Relaxed crystal structures

BaLaSiO3N (Pnma), relaxed in r2SCAN:
{"group": "Pnma", "cell": {"a": 7.34, "b": 5.709, "c": 9.873}, "sites": [["La", "4c", -0.0069, 0.25, 0.1987], ["Ba", "4c", 0.3484, 0.25, 0.9123], ["Si", "4c", 0.277, 0.25, 0.5726], ["N", "4c", 0.1875, 0.25, 0.4151], ["O", "4c", 0.5009, 0.25, 0.5718], ["O", "8d", 0.2136, 0.0154, 0.6609]]}

RbLaSiO4 (Pnma), relaxed in r2SCAN:
{"group": "Pnma", "cell": {"a": 7.428, "b": 5.612, "c": 9.674}, "sites": [["La", "4c", -0.0031, 0.25, 0.1916], ["Rb", "4c", 0.3563, 0.25, 0.9153], ["Si", "4c", 0.2751, 0.25, 0.5841], ["O", "4c", 0.1954, 0.25, 0.4255], ["O", "4c", 0.4935, 0.25, 0.5683], ["O", "8d", 0.2147, 0.0088, 0.6675]]}

BaAcSiO3N (Pnma), relaxed in r2SCAN:
{"group": "Pnma", "cell": {"a": 7.499, "b": 5.723, "c": 10.088}, "sites": [["Ac", "4c", -0.0058, 0.25, 0.1966], ["Ba", "4c", 0.3472, 0.25, 0.9154], ["Si", "4c", 0.2742, 0.25, 0.5758], ["N", "4c", 0.1848, 0.25, 0.4224], ["O", "4c", 0.4952, 0.25, 0.5778], ["O", "8d", 0.2122, 0.0162, 0.6624]]}

SrLaSiO3N (Pnma), relaxed in r2SCAN:
{"group": "Pnma", "cell": {"a": 7.158, "b": 5.572, "c": 9.859}, "sites": [["La", "4c", -0.0115, 0.25, 0.1984], ["Sr", "4c", 0.3466, 0.25, 0.924], ["Si", "4c", 0.2793, 0.25, 0.5764], ["N", "4c", 0.1732, 0.25, 0.4238], ["O", "4c", 0.5092, 0.25, 0.5688], ["O", "8d", 0.2194, 0.0127, 0.667]]}

KLaSiO4 (Pnma), relaxed in r2SCAN:
{"group": "Pnma", "cell": {"a": 7.301, "b": 5.556, "c": 9.585}, "sites": [["La", "4c", 0.0001, 0.25, 0.1929], ["K", "4c", 0.3491, 0.25, 0.9174], ["Si", "4c", 0.2709, 0.25, 0.584], ["O", "4c", 0.1875, 0.25, 0.4251], ["O", "4c", 0.4934, 0.25, 0.5698], ["O", "8d", 0.2086, 0.0079, 0.6677]]}

RbAcSiO4 (Pnma), relaxed in r2SCAN:
{"group": "Pnma", "cell": {"a": 7.633, "b": 5.66, "c": 9.833}, "sites": [["Ac", "4c", 0.0007, 0.25, 0.1916], ["Rb", "4c", 0.3521, 0.25, 0.915], ["Si", "4c", 0.2697, 0.25, 0.5849], ["O", "4c", 0.1948, 0.25, 0.4281], ["O", "4c", 0.484, 0.25, 0.5751], ["O", "8d", 0.2087, 0.011, 0.6655]]}

KAcSiO4 (Pnma), relaxed in r2SCAN:
{"group": "Pnma", "cell": {"a": 7.527, "b": 5.602, "c": 9.766}, "sites": [["Ac", "4c", 0.0038, 0.25, 0.1922], ["K", "4c", 0.3458, 0.25, 0.9176], ["Si", "4c", 0.2664, 0.25, 0.5843], ["O", "4c", 0.1898, 0.25, 0.427], ["O", "4c", 0.484, 0.25, 0.5766], ["O", "8d", 0.2034, 0.0096, 0.6646]]}

BaAcSiO3N (Pnma), relaxed in SCAN:
{"group": "Pnma", "cell": {"a": 7.479, "b": 5.713, "c": 10.051}, "sites": [["Ac", "4c", -0.0051, 0.25, 0.197], ["Ba", "4c", 0.347, 0.25, 0.9151], ["Si", "4c", 0.2742, 0.25, 0.5756], ["N", "4c", 0.1848, 0.25, 0.422], ["O", "4c", 0.4953, 0.25, 0.5779], ["O", "8d", 0.2121, 0.016, 0.6624]]}

CsAcSiO4 (Pnma), relaxed in r2SCAN:
{"group": "Pnma", "cell": {"a": 7.905, "b": 5.618, "c": 10.326}, "sites": [["Ac", "4c", -0.0236, 0.25, 0.179], ["Cs", "4c", 0.3712, 0.25, 0.9255], ["Si", "4c", 0.2919, 0.25, 0.6004], ["O", "4c", 0.2174, 0.25, 0.4518], ["O", "4c", 0.4984, 0.25, 0.5816], ["O", "8d", 0.2373, 0.0076, 0.6781]]}

BaAcSiO3N (Pnma), relaxed in SCAN:
{"group": "Pnma", "cell": {"a": 7.644, "b": 5.563, "c": 9.903}, "sites": [["Ac", "4c", 0.0069, 0.25, 0.1763], ["Ba", "4c", 0.3491, 0.25, 0.9075], ["Si", "4c", 0.2759, 0.25, 0.5839], ["O", "4c", 0.1942, 0.25, 0.4261], ["N", "4c", 0.4946, 0.25, 0.59], ["O", "8d", 0.1919, 0.0066, 0.6547]]}

BaLaSiO3N (Pnma), relaxed in r2SCAN:
{"group": "Pnma", "cell": {"a": 7.541, "b": 5.518, "c": 9.769}, "sites": [["La", "4c", 0.0033, 0.25, 0.1722], ["Ba", "4c", 0.3524, 0.25, 0.9078], ["Si", "4c", 0.2788, 0.25, 0.5849], ["O", "4c", 0.1923, 0.25, 0.4267], ["N", "4c", 0.5009, 0.25, 0.5835], ["O", "8d", 0.1987, 0.0046, 0.6598]]}

SrLaSiO3N (Pnma), relaxed in r2SCAN:
{"group": "Pnma", "cell": {"a": 7.326, "b": 5.416, "c": 9.606}, "sites": [["La", "4c", 0.0145, 0.25, 0.1784], ["Sr", "4c", 0.3487, 0.25, 0.9088], ["Si", "4c", 0.2727, 0.25, 0.5774], ["O", "4c", 0.1988, 0.25, 0.4118], ["N", "4c", 0.4999, 0.25, 0.5932], ["O", "8d", 0.1772, 0.0015, 0.6438]]}

SrLaSiO3N (Pnma), relaxed in SCAN:
{"group": "Pnma", "cell": {"a": 7.313, "b": 5.4, "c": 9.568}, "sites": [["La", "4c", 0.0154, 0.25, 0.1784], ["Sr", "4c", 0.3494, 0.25, 0.9075], ["Si", "4c", 0.2717, 0.25, 0.577], ["O", "4c", 0.2002, 0.25, 0.4103], ["N", "4c", 0.4985, 0.25, 0.5946], ["O", "8d", 0.175, 0.0014, 0.6425]]}

BaAcSiO3N (Pnma), relaxed in r2SCAN:
{"group": "Pnma", "cell": {"a": 7.664, "b": 5.581, "c": 9.923}, "sites": [["Ac", "4c", 0.0078, 0.25, 0.1764], ["Ba", "4c", 0.3486, 0.25, 0.907], ["Si", "4c", 0.2751, 0.25, 0.5832], ["O", "4c", 0.1946, 0.25, 0.4252], ["N", "4c", 0.4938, 0.25, 0.5902], ["O", "8d", 0.1908, 0.0072, 0.6538]]}

BaAcSiO3N (P21/c), relaxed in r2SCAN:
{"group": "P2_1/n", "cell": {"a": 5.866, "b": 7.453, "c": 10.008, "beta": 93.06}, "sites": [["Ba", "4e", 0.2515, 0.344, 0.582], ["Ac", "4e", 0.274, -0.0005, 0.3061], ["Si", "4e", 0.238, 0.7735, 0.5875], ["O", "4e", 0.2823, 0.9912, 0.5702], ["O", "4e", 0.2421, 0.6882, 0.4319], ["O", "4e", 0.4771, 0.6969, 0.6659], ["N", "4e", 0.0006, 0.717, 0.6633]]}
